Relaxed structures: Fm-3m CaSe(100) on P3121 Se(10-10)

5 cells of CaSe(100) on 4 of Se(10-10), with [011] along [1-210]; the film is strained by +3.0% and −3.9% in the plane and +0.2% along its normal. The learned potential PET-MAD placed the film on the substrate, for up to three pairs of terminations. DFT then relaxed up to 6 Å on each side of the interface, with the rest of the substrate held and the rest of the film rigid, and the same atoms of each slab alone.

The interface (35 Ca and 107 Se atoms), relaxed in r2SCAN+rVV10:
142
Lattice="4.312 0 0 0 20.1249 0 0 0 56" pbc="T T F"
Se 2.602 4.926 7.356
Se 2.602 9.957 7.356
Se 2.602 14.988 7.356
Se 2.602 20.019 7.356
Se 1.185 1.598 8.135
Se 1.185 6.629 8.135
Se 1.185 11.66 8.135
Se 1.185 16.691 8.135
Se 2.619 3.26 9.051
Se 2.619 8.291 9.051
Se 2.619 13.322 9.051
Se 2.619 18.353 9.051
Se 0.456 5.018 11.236
Se 0.456 10.05 11.236
Se 0.456 15.081 11.236
Se 0.456 20.112 11.236
Se 3.33 1.677 12.081
Se 3.33 6.708 12.081
Se 3.33 11.739 12.081
Se 3.33 16.771 12.081
Se 0.491 3.354 12.931
Se 0.491 8.385 12.931
Se 0.491 13.417 12.931
Se 0.491 18.448 12.931
Se 2.647 0 14.964
Se 2.647 5.031 14.964
Se 2.647 10.062 14.964
Se 2.647 15.094 14.964
Se 1.174 1.677 15.815
Se 1.174 6.708 15.815
Se 1.174 11.739 15.815
Se 1.174 16.771 15.815
Se 2.647 3.354 16.666
Se 2.647 8.385 16.666
Se 2.647 13.417 16.666
Se 2.647 18.448 16.666
Se 0.491 0 18.698
Se 0.491 5.031 18.698
Se 0.491 10.062 18.698
Se 0.491 15.094 18.698
Se 3.33 1.677 19.549
Se 3.33 6.708 19.549
Se 3.33 11.739 19.549
Se 3.33 16.771 19.549
Se 0.491 3.354 20.4
Se 0.491 8.385 20.4
Se 0.491 13.417 20.4
Se 0.491 18.448 20.4
Se 2.647 0 22.432
Se 2.647 5.031 22.432
Se 2.647 10.062 22.432
Se 2.647 15.094 22.432
Se 1.176 11.752 23.224
Se 1.201 1.689 23.317
Se 1.179 6.706 23.314
Se 1.18 16.78 23.256
Se 2.638 13.411 24.126
Se 2.663 18.441 24.123
Se 2.658 3.38 24.155
Se 2.615 8.4 24.163
Se 0.524 15.158 26.115
Se 0.527 10.236 26.157
Se 0.53 20.119 26.171
Se 0.594 5.119 26.508
Se 3.391 1.641 27.026
Se 3.411 16.777 27.056
Se 3.48 11.841 27.257
Se 3.546 6.834 27.503
Se 0.665 13.574 27.937
Se 0.596 18.439 27.895
Se 0.582 3.263 27.99
Se 0.717 8.662 27.984
Se 1.673 0.524 30.739
Se 1.665 16.587 30.725
Se 1.743 4.54 30.823
Ca 3.894 6.49 30.843
Ca 3.895 10.519 30.787
Se 1.717 12.517 30.787
Ca 3.843 14.584 30.795
Ca 3.814 18.638 30.822
Ca 3.841 2.52 30.862
Se 1.768 8.5 30.868
Ca 1.696 0.488 33.726
Se 3.869 10.547 33.746
Ca 1.704 12.556 33.741
Se 3.853 14.573 33.737
Ca 1.692 16.586 33.715
Se 3.848 18.6 33.748
Se 3.862 2.499 33.771
Ca 1.714 4.516 33.762
Se 3.876 6.524 33.776
Ca 1.717 8.535 33.784
Se 1.705 0.488 36.707
Ca 3.861 2.5 36.707
Se 1.705 4.513 36.707
Ca 3.861 6.525 36.707
Se 1.705 8.538 36.707
Ca 3.861 10.55 36.707
Se 1.705 12.563 36.707
Ca 3.861 14.575 36.707
Se 1.705 16.587 36.707
Ca 3.861 18.6 36.707
Ca 1.705 0.488 39.674
Se 3.861 2.5 39.674
Ca 1.705 4.513 39.674
Se 3.861 6.525 39.674
Ca 1.705 8.538 39.674
Se 3.861 10.55 39.674
Ca 1.705 12.563 39.674
Se 3.861 14.575 39.674
Ca 1.705 16.587 39.674
Se 3.861 18.6 39.674
Se 1.705 0.488 42.641
Ca 3.861 2.5 42.641
Se 1.705 4.513 42.641
Ca 3.861 6.525 42.641
Se 1.705 8.538 42.641
Ca 3.861 10.55 42.641
Se 1.705 12.563 42.641
Ca 3.861 14.575 42.641
Se 1.705 16.587 42.641
Ca 3.861 18.6 42.641
Ca 1.706 0.487 45.621
Se 3.86 2.5 45.577
Ca 1.706 4.512 45.621
Se 3.86 6.525 45.577
Ca 1.706 8.537 45.621
Se 3.86 10.55 45.577
Ca 1.706 12.562 45.621
Se 3.86 14.575 45.577
Ca 1.706 16.587 45.621
Se 3.86 18.599 45.577
Ca 3.861 2.499 48.474
Ca 3.861 6.524 48.474
Ca 3.861 10.549 48.474
Ca 3.861 14.574 48.474
Ca 3.861 18.599 48.474
Se 1.705 0.487 48.588
Se 1.705 4.512 48.588
Se 1.705 8.537 48.588
Se 1.705 12.562 48.588
Se 1.705 16.587 48.588

The strained slab of Fm-3m CaSe(100) alone (35 Ca and 35 Se atoms), relaxed in r2SCAN+rVV10:
70
Lattice="4.312 0 0 0 20.1249 0 0 0 32" pbc="T T F"
Se 1.739 0.489 7.087
Se 1.74 4.513 7.088
Se 1.739 8.537 7.087
Se 1.74 12.565 7.085
Se 1.739 16.591 7.086
Ca 3.893 2.502 7.201
Ca 3.894 6.526 7.2
Ca 3.894 10.551 7.2
Ca 3.895 14.578 7.201
Ca 3.895 18.603 7.2
Ca 1.741 0.489 10.055
Se 3.895 2.502 10.099
Ca 1.74 4.515 10.055
Se 3.895 6.527 10.099
Ca 1.737 8.54 10.055
Se 3.895 10.552 10.099
Ca 1.74 12.563 10.055
Se 3.895 14.577 10.099
Ca 1.74 16.589 10.055
Se 3.895 18.602 10.098
Se 1.741 0.491 13.034
Ca 3.897 2.503 13.034
Se 1.741 4.516 13.034
Ca 3.897 6.528 13.034
Se 1.741 8.541 13.034
Ca 3.897 10.553 13.034
Se 1.741 12.566 13.034
Ca 3.897 14.578 13.034
Se 1.741 16.591 13.034
Ca 3.897 18.603 13.034
Ca 1.741 0.491 16.001
Se 3.897 2.503 16.001
Ca 1.741 4.516 16.001
Se 3.897 6.528 16.001
Ca 1.741 8.541 16.001
Se 3.897 10.553 16.001
Ca 1.741 12.566 16.001
Se 3.897 14.578 16.001
Ca 1.741 16.591 16.001
Se 3.897 18.603 16.001
Se 1.741 0.491 18.968
Ca 3.897 2.503 18.968
Se 1.741 4.516 18.968
Ca 3.897 6.528 18.968
Se 1.741 8.541 18.968
Ca 3.897 10.553 18.968
Se 1.741 12.566 18.968
Ca 3.897 14.578 18.968
Se 1.741 16.591 18.968
Ca 3.897 18.603 18.968
Ca 1.741 0.491 21.948
Se 3.896 2.503 21.903
Ca 1.741 4.516 21.948
Se 3.896 6.528 21.903
Ca 1.741 8.541 21.948
Se 3.896 10.553 21.903
Ca 1.741 12.566 21.948
Se 3.896 14.578 21.903
Ca 1.741 16.591 21.948
Se 3.896 18.603 21.903
Ca 3.896 2.503 24.8
Ca 3.896 6.528 24.8
Ca 3.896 10.553 24.8
Ca 3.896 14.578 24.8
Ca 3.896 18.603 24.8
Se 1.74 0.49 24.915
Se 1.74 4.515 24.915
Se 1.74 8.54 24.915
Se 1.74 12.565 24.915
Se 1.74 16.59 24.915
